Relaxed surfaces of ZnAgSiCuS4 (I-4)

Miller indices refer to the conventional cell with roughly a = 5.3 Å, c = 10.7 Å. A slab's termination, or an adsorbate's site, needn't be the most stable one. Unless it was free, the lattice is the bulk crystal's, which may come from another functional.

A (001) slab (3 Ag, 3 Cu, 12 S, 3 Si and 3 Zn atoms), relaxed in r2SCAN+rVV10 with the first 10 atoms held:
24
Lattice="5.2681 0 0 0 5.2681 0 0 0 30.8745" pbc="T T F"
Ag 2.634 0 12.691
Cu 0 2.634 12.691
S 3.951 1.5 14.179
S 1.317 3.768 14.179
Zn 0 0 15.437
Si 2.634 2.634 15.437
S 1.5 1.317 16.696
S 3.768 3.951 16.696
Cu 2.634 0 18.183
Ag 0 2.634 18.183
Ag 0 2.634 7.994
S 3.828 0.95 8.652
S 1.44 4.318 8.652
Si 0 0 9.944
Zn 2.634 2.634 9.902
S 1.132 1.327 11.204
S 4.136 3.941 11.204
S 3.969 1.159 19.674
S 1.299 4.109 19.674
Si 0 0 20.943
Zn 2.634 2.634 20.986
S 1.349 1.059 22.268
S 3.919 4.209 22.268
Cu 0 2.634 22.558

A (110) slab (6 Ag, 6 Cu, 24 S, 6 Si and 6 Zn atoms), relaxed in r2SCAN+rVV10:
48
Lattice="7.4502 0 0 0 10.983 0 0 0 25.5753" pbc="T T F"
S 0.229 4.341 7.185
S 4.423 9.819 7.278
Ag 2.737 8.259 7.742
Cu 1.434 2.794 7.946
S 1.978 0.874 8.616
S 5.709 6.644 8.623
Si 7.424 5.374 8.948
S 5.46 1.48 9.029
Si 3.968 10.905 8.959
S 1.713 6.74 9.224
Zn 7.366 0.365 9.541
Zn 3.816 5.785 9.526
Ag 1.744 2.513 10.61
Ag 5.488 8.038 10.654
S 7.362 4.257 10.81
S 3.68 9.786 10.81
Cu 5.658 2.725 10.924
Cu 1.942 8.271 10.934
S 3.789 4.13 11.103
S 0.073 9.654 11.073
S 5.755 1.279 12.719
S 2.014 6.784 12.738
Zn 3.737 0.04 12.796
S 1.711 1.292 12.837
Si 3.717 5.446 12.793
Zn 7.438 5.531 12.78
Si 0.008 10.938 12.783
S 5.421 6.771 12.856
S 3.652 4.162 14.502
S 7.386 9.621 14.472
Cu 1.783 2.779 14.642
Cu 5.517 8.216 14.651
S 0.045 4.295 14.765
S 3.813 9.748 14.765
Ag 5.688 2.547 14.921
Ag 1.981 8.004 14.965
Zn 7.359 0.294 16.049
Zn 3.809 5.856 16.035
S 2.013 1.249 16.351
S 5.716 6.971 16.546
Si 7.208 5.413 16.616
Si 3.751 10.866 16.627
S 5.466 1.152 16.952
S 1.747 6.365 16.959
Cu 2.291 8.286 17.629
Ag 0.988 2.768 17.833
S 6.753 4.327 18.298
S 3.496 9.833 18.39

A (001) slab (3 Ag, 3 Cu, 12 S, 3 Si and 3 Zn atoms), relaxed in r2SCAN+rVV10 with the first 8 atoms held:
24
Lattice="5.2681 0 0 0 5.2681 0 0 0 29.3874" pbc="T T F"
S 3.951 1.5 12.691
S 1.317 3.768 12.691
Zn 0 0 13.95
Si 2.634 2.634 13.95
S 1.5 1.317 15.209
S 3.768 3.951 15.209
Cu 2.634 0 16.696
Ag 0 2.634 16.696
S 3.986 1.126 7.176
S 1.282 4.142 7.176
Zn 2.634 2.634 8.315
Si 0 0 8.39
S 1.148 1.321 9.722
S 4.12 3.947 9.722
Ag 2.634 0 11.128
Cu 0 2.634 11.118
S 3.955 1.164 18.209
S 1.313 4.104 18.209
Si 0 0 19.431
Zn 2.634 2.634 19.494
S 1.32 1.1 20.802
S 3.948 4.168 20.802
Cu 0 2.634 21.361
Ag 2.634 0 22.785

A (103) slab (4 Ag, 4 Cu, 16 S, 4 Si and 4 Zn atoms), relaxed in r2SCAN+rVV10 with the first 12 atoms held:
32
Lattice="5.2681 0 0 -2.6341 9.6229 0 0 0 26.0601" pbc="T T F"
Zn 2.634 0.971 10.958
S 1.317 2.921 11.136
Cu 2.634 4.701 11.71
S 1.5 6.631 12.179
Si 2.634 8.431 12.461
S 3.951 0.457 12.847
Ag 0 2.538 13.213
S 3.768 4.468 13.682
Zn 0 6.268 13.964
S -1.317 8.218 14.142
Cu 2.634 0.375 14.716
S 1.5 2.305 15.185
S 0.829 3.654 7.59
S 1.549 7.327 7.666
Ag 2.531 2.052 7.828
Zn 2.28 5.377 8.382
Cu 2.482 8.62 9.094
S 4.237 1.217 9.207
Si -0.049 3.145 9.473
Ag 0.373 6.933 9.841
S -1.265 4.874 9.897
S -1.365 8.703 10.749
Si 2.659 4.081 15.491
S 1.43 5.833 15.808
Ag 3.02 7.741 16.503
S 3.897 0.003 16.585
Zn -0.042 2.033 16.983
Cu -0.268 5.748 17.229
S 3.806 3.848 17.271
Si -0.391 9.323 17.862
S -0.829 7.421 18.554
S 1.295 1.28 18.734

A (101) slab (6 Ag, 6 Cu, 24 S, 6 Si and 6 Zn atoms), relaxed in r2SCAN+rVV10 with the first 18 atoms held:
48
Lattice="6.6357 0 0 -2.4534 9.6706 0 0 0 28.6498" pbc="T T F"
Zn 4.545 0.904 11.95
Zn 0 5.74 11.95
S 3.575 2.958 12.593
S -0.969 7.793 12.593
Ag 1.227 2.339 13.137
Ag 3.318 7.175 13.137
S -0.077 4.338 13.847
S 2.015 9.173 13.847
Si 4.545 3.774 14.325
Si 0 8.61 14.325
S 1.339 0.657 14.968
S 3.43 5.492 14.968
Cu 5.771 0.374 15.512
Cu 1.227 5.209 15.512
S 4.613 2.31 15.892
S 0.069 7.145 15.892
Zn 2.453 1.809 16.7
Zn 4.545 6.644 16.7
S 1.414 7.199 7.613
S 5.769 2.31 7.708
Zn 6.042 0.279 8.418
Ag -0.573 6.28 8.551
Ag 3.554 1.69 8.786
S 2 3.543 8.915
S 4.216 8.013 9.176
Si 0.093 2.988 9.543
Si 2.093 7.585 9.51
S -1.151 4.619 10.224
S 1.053 9.394 10.236
Cu 3.25 4.209 10.681
Cu -1.173 9.143 10.753
S 0.071 1.425 11.066
S 2.143 6.193 11.156
S 1.421 3.796 17.336
S 3.554 8.69 17.466
Ag 5.721 3.059 18.03
Ag 1.181 7.833 18.058
S 2.472 0.358 18.485
S 4.393 5.231 18.536
Si 0.447 0.012 19.138
Si 2.409 4.383 19.159
Cu 3.843 1.632 19.704
Cu -0.873 6.538 19.741
Zn 3.169 7.246 19.864
S 6.01 1.583 19.985
S 1.276 6.089 19.954
S 2.69 3.203 20.773
S -1.77 8.311 20.793
